Relaxed point defects in SnSe (Cmcm)

Each is one defect in a periodic cell, named by the atoms that it adds and removes. Nearby atoms may have rearranged, and its site needn't be the most stable one. Unless it was free, the lattice is the bulk crystal's, which may come from another functional.

Sb in place of one Se atom (SbSe23Sn24, charge -1), relaxed in r2SCAN+rVV10:
48
Lattice="0 -11.7871 0 -6.3732 -5.8935 8.4483 -6.3732 -5.8935 -8.4483" pbc="T T T"
Sn -5.742 -16.465 -7.398
Sb -6.643 -13.719 -7.398
Se -8.382 -15.758 -5.257
Sn -4.799 -12.98 -5.251
Se -6.277 -9.961 -5.328
Sn -6.792 -7.238 -5.295
Se -4.081 -3.929 -5.257
Se -8.587 -19.578 -3.205
Sn -5.845 -16.375 -3.208
Sn -8.033 -10.471 -3.179
Sn -3.749 -10.499 -3.204
Se -4.406 -7.794 -3.219
Sn -10.113 -16.403 -3.143
Se -6.498 -13.689 -3.145
Sn -11.173 -18.874 -1.1
Sn -9.015 -13.094 -1.076
Sn -4.73 -13.083 -1.061
Se -6.253 -9.914 -1.078
Se -2.011 -9.868 -1.095
Se -10.454 -9.825 -1.092
Sn -6.87 -7.227 -1.062
Se -4.137 -3.976 -1.067
Se -8.363 -15.768 -1.05
Sn -2.622 -7.201 -1.024
Sn -10.115 -16.387 1.05
Sn -1.701 -4.564 1.049
Se -8.605 -19.592 1.052
Sn -5.884 -16.36 1.051
Se -10.745 -13.725 1.051
Se -6.482 -13.673 1.052
Se -2.215 -13.648 1.052
Sn -7.996 -10.478 1.051
Sn -3.711 -10.468 1.052
Se -4.415 -7.791 1.05
Se -8.364 -15.77 3.149
Sn -2.625 -7.199 3.125
Sn -9.012 -13.096 3.173
Sn -4.729 -13.084 3.159
Se -6.25 -9.913 3.174
Sn -6.871 -7.226 3.161
Se -4.14 -3.977 3.167
Se -6.5 -13.688 5.247
Se -8.588 -19.58 5.307
Sn -5.847 -16.374 5.311
Sn -8.027 -10.471 5.277
Se -4.406 -7.803 5.322
Se -6.276 -9.96 7.428
Sn -6.796 -7.238 7.394

In in place of one Sn atom (InSe24Sn23, charge +1), loosely relaxed in r2SCAN+rVV10:
48
Lattice="0 -11.7871 0 -6.3732 -5.8935 8.4483 -6.3732 -5.8935 -8.4483" pbc="T T T"
In -5.797 -16.528 -7.391
Se -6.476 -13.868 -7.395
Sn -6.916 -7.115 -5.352
Se -8.386 -15.798 -5.287
Sn -4.759 -13.163 -5.312
Se -6.249 -9.755 -5.288
Se -4.126 -4.041 -5.302
Se -8.601 -19.5 -3.206
Sn -10.122 -16.375 -3.168
Sn -5.866 -16.42 -3.187
Se -6.515 -13.763 -3.21
Sn -3.754 -10.476 -3.172
Sn -8.006 -10.41 -3.175
Se -4.379 -7.791 -3.172
Se -8.358 -15.774 -1.07
Sn -8.999 -13.093 -1.062
Sn -4.793 -13.108 -1.077
Se -2.014 -9.906 -1.053
Se -6.244 -9.832 -1.072
Sn -6.864 -7.17 -1.065
Sn -2.632 -7.21 -1.06
Se -4.132 -4.005 -1.084
Sn -11.125 -19.063 -1.028
Se -10.501 -9.942 -1.034
Se -8.621 -19.534 1.054
Sn -10.077 -16.402 1.054
Sn -5.876 -16.386 1.053
Se -10.714 -13.726 1.056
Se -6.517 -13.724 1.058
Se -2.305 -13.694 1.058
Sn -3.761 -10.479 1.055
Sn -7.983 -10.442 1.057
Se -4.385 -7.795 1.056
Sn -1.599 -4.575 1.057
Se -8.358 -15.776 3.177
Sn -8.996 -13.094 3.17
Sn -4.788 -13.111 3.189
Se -6.244 -9.829 3.179
Sn -6.87 -7.169 3.177
Sn -2.637 -7.209 3.171
Se -4.134 -4.01 3.193
Se -8.607 -19.507 5.318
Sn -5.868 -16.421 5.296
Se -6.513 -13.765 5.322
Sn -7.998 -10.416 5.29
Se -4.382 -7.796 5.285
Se -6.247 -9.754 7.401
Sn -6.921 -7.114 7.461

In in place of one Sn atom (InSe24Sn23, atomic moments summing to 0.7 μB), relaxed in r2SCAN+rVV10:
48
Lattice="0 -11.7871 0 -6.3732 -5.8935 8.4483 -6.3732 -5.8935 -8.4483" pbc="T T T"
In -5.836 -16.479 -7.394
Se -6.486 -13.749 -7.397
Se -8.378 -15.799 -5.286
Sn -4.753 -13.137 -5.312
Se -6.252 -9.832 -5.289
Sn -6.887 -7.158 -5.344
Se -4.114 -4.014 -5.283
Se -8.604 -19.523 -3.198
Sn -10.129 -16.374 -3.167
Sn -5.865 -16.387 -3.189
Se -6.509 -13.717 -3.195
Sn -3.758 -10.478 -3.176
Sn -8.028 -10.427 -3.168
Se -4.379 -7.794 -3.174
Se -8.366 -15.782 -1.066
Sn -8.995 -13.106 -1.064
Sn -4.769 -13.101 -1.077
Se -10.487 -9.91 -1.058
Se -6.259 -9.865 -1.068
Se -2.006 -9.907 -1.06
Sn -6.865 -7.19 -1.07
Sn -2.625 -7.215 -1.061
Se -4.128 -3.994 -1.075
Sn -11.123 -19.031 -1.034
Se -8.621 -19.552 1.053
Sn -10.104 -16.388 1.053
Sn -5.878 -16.364 1.053
Se -10.725 -13.714 1.054
Se -6.507 -13.692 1.055
Se -2.279 -13.704 1.054
Sn -8.009 -10.45 1.054
Sn -3.749 -10.484 1.053
Se -4.378 -7.801 1.054
Sn -1.594 -4.609 1.054
Se -8.365 -15.784 3.169
Sn -8.994 -13.107 3.168
Sn -4.766 -13.101 3.181
Se -6.257 -9.866 3.171
Sn -6.866 -7.192 3.174
Sn -2.626 -7.214 3.164
Se -4.13 -3.995 3.178
Se -8.606 -19.526 5.306
Sn -5.864 -16.386 5.297
Se -6.508 -13.717 5.302
Sn -8.024 -10.429 5.276
Se -4.38 -7.797 5.281
Se -6.252 -9.83 7.394
Sn -6.889 -7.156 7.448

In in place of one Sn atom (InSe64Sn63, charge -1), relaxed in r2SCAN+rVV10:
128
Lattice="-8.4976 -11.7871 8.4483 -8.4976 11.7871 8.4483 -8.4976 -11.7871 -8.4483" pbc="T T T"
In -8.306 -10.547 -7.393
Se -10.628 -10.062 -5.257
Se -10.634 -13.511 -3.175
Sn -12.525 -10.353 -3.181
Sn -8.249 -10.353 -3.179
Se -12.754 -7.633 -3.17
Se -8.516 -7.639 -3.163
Sn -10.402 -4.458 -3.172
Sn -6.127 -4.484 -3.174
Se -12.724 -15.942 -1.058
Sn -12.962 -13.226 -1.075
Se -14.87 -10.054 -1.062
Sn -15.08 -7.344 -1.058
Sn -10.837 -7.345 -1.066
Sn -6.585 -7.336 -1.063
Se -12.724 -4.161 -1.065
Se -8.482 -4.161 -1.057
Se -4.23 -4.148 -1.056
Sn -15.134 -19.128 -1.007
Se -10.616 -10.056 -1.046
Se -17.013 -19.435 1.056
Sn -14.641 -16.243 1.055
Se -14.88 -13.53 1.055
Se -10.629 -13.524 1.056
Sn -12.543 -10.35 1.055
Sn -16.824 -10.34 1.056
Sn -8.294 -10.344 1.055
Se -16.98 -7.625 1.054
Se -12.76 -7.632 1.054
Se -8.501 -7.626 1.055
Sn -14.642 -4.48 1.054
Sn -10.391 -4.465 1.055
Sn -6.142 -4.455 1.055
Se -14.87 -1.772 1.055
Se -2.141 -1.783 1.056
Se -10.633 -1.748 1.055
Se -6.39 -1.741 1.056
Sn -12.544 1.447 1.055
Sn -8.284 1.444 1.055
Sn -4.021 1.432 1.054
Sn -15.134 -19.127 3.119
Sn -17.218 -13.227 3.145
Sn -17.213 -1.395 3.099
Sn -19.324 -19.144 3.158
Se -16.968 -15.942 3.168
Se -12.723 -15.942 3.168
Sn -12.962 -13.225 3.186
Se -14.87 -10.053 3.172
Se -10.615 -10.055 3.157
Se -19.078 -10.043 3.156
Sn -19.328 -7.337 3.164
Sn -15.081 -7.345 3.168
Sn -10.838 -7.345 3.175
Sn -6.585 -7.335 3.174
Se -12.724 -4.16 3.175
Se -8.483 -4.161 3.168
Se -16.966 -4.141 3.152
Se -4.23 -4.147 3.166
Sn -12.955 -1.449 3.175
Sn -8.718 -1.447 3.17
Sn -4.483 -1.434 3.184
Se -10.621 1.745 3.156
Se -6.36 1.732 3.162
Se -14.793 1.753 3.24
Sn -12.599 1.467 5.226
Se -14.885 -13.551 5.285
Se -19.131 -13.534 5.279
Se -10.634 -13.511 5.286
Sn -12.525 -10.352 5.29
Sn -8.248 -10.353 5.29
Sn -21.097 -10.321 5.332
Sn -16.786 -10.344 5.265
Se -21.229 -7.606 5.251
Se -17.005 -7.627 5.295
Se -12.754 -7.632 5.28
Se -8.516 -7.639 5.273
Sn -14.64 -4.459 5.294
Sn -10.403 -4.458 5.283
Sn -6.127 -4.485 5.283
Sn -18.882 -4.434 5.253
Se -6.388 -1.764 5.273
Se -14.871 -1.74 5.283
Se -10.634 -1.747 5.281
Sn -8.288 1.443 5.293
Se -12.732 4.182 5.307
Se -8.507 4.159 5.263
Sn -6.14 7.326 5.263
Sn -10.385 7.354 5.304
Se -23.29 -10.034 7.319
Sn -21.453 -13.237 7.384
Sn -17.215 -13.234 7.389
Sn -12.981 -13.223 7.376
Se -14.858 -10.055 7.397
Se -10.629 -10.061 7.367
Se -19.119 -10.042 7.403
Sn -10.826 -7.355 7.4
Sn -19.345 -7.329 7.385
Sn -15.084 -7.342 7.393
Se -16.977 -4.151 7.391
Se -8.469 -4.154 7.391
Se -12.729 -4.148 7.39
Sn -17.219 -1.435 7.38
Sn -12.964 -1.426 7.385
Sn -8.72 -1.439 7.416
Se -14.852 1.737 7.4
Se -10.581 1.744 7.404
Sn -10.83 4.449 7.395
Se -8.467 7.645 7.406
Sn -8.715 10.39 7.461
Se -21.269 -7.625 9.504
Se -17.002 -7.628 9.503
Se -12.749 -7.641 9.503
Sn -18.89 -4.454 9.503
Sn -10.342 -4.517 9.503
Sn -14.64 -4.444 9.504
Se -10.626 -1.786 9.504
Se -14.879 -1.731 9.504
Sn -12.486 1.439 9.503
Se -12.755 4.152 9.504
Sn -10.36 7.281 9.503
Sn -19.345 -7.329 11.623
Sn -15.083 -7.342 11.614
Se -16.977 -4.151 11.616
Se -12.728 -4.148 11.617
Sn -17.219 -1.435 11.629
Sn -12.964 -1.425 11.625
Se -14.854 1.737 11.607
Se -14.872 -1.742 13.725
